Relaxed structures from a DFT study of these cases:
- the reaction Ga* + 3 F* → Ga vacancy + GaF3(g) at a top Ga atom (originally bonded to 3 F and 2 O) on fluorinated β-Ga2O3(010), with 11.6 F per nm²
- the reaction Ga* + 3 F* + 2 PMe3(g) → Ga vacancy + GaF3(PMe3)2(g) at a top Ga atom (originally bonded to 3 F and 2 O) on fluorinated β-Ga2O3(010), with 11.6 F per nm²
- the vacancy left by removing a top Ga atom (originally bonded to 3 F and 2 O) and 3 F on fluorinated β-Ga2O3(010), with 11.6 F per nm²
- a top Ga atom (originally bonded to 3 F and 2 O) carrying 1 PMe3 on fluorinated β-Ga2O3(010), with 11.6 F per nm²

They can include metastable forms and reference structures, such as a clean host or a free molecule. Learned potentials proposed many of the starting structures, and made any amorphous part.

A molecule (C6F3GaH18P2), relaxed in r2SCAN+rVV10:
30
C6F3GaH18P2
Ga 0.02 -0.004 -0.004
F -0.139 -0.38 -1.779
F -1.458 0.439 0.968
F 1.652 -0.069 0.8
P 0.353 2.344 -0.533
C 0.576 3.392 0.931
C 1.803 2.666 -1.574
C -1.046 3.072 -1.43
H 1.447 3.04 1.482
H -0.3 3.283 1.571
H 0.709 4.442 0.664
H 1.916 3.728 -1.798
H 2.691 2.303 -1.056
H 1.697 2.104 -2.502
H -1.19 2.517 -2.357
H -0.882 4.128 -1.655
H -1.944 2.96 -0.822
P -0.341 -2.346 0.531
C -0.297 -2.692 2.311
C -1.944 -2.978 -0.035
C 0.893 -3.457 -0.199
H -1.067 -2.095 2.8
H -0.46 -3.75 2.526
H 0.673 -2.383 2.701
H -2.005 -2.855 -1.117
H -2.733 -2.379 0.421
H -2.083 -4.029 0.224
H 0.705 -4.501 0.058
H 0.873 -3.336 -1.282
H 1.88 -3.163 0.158
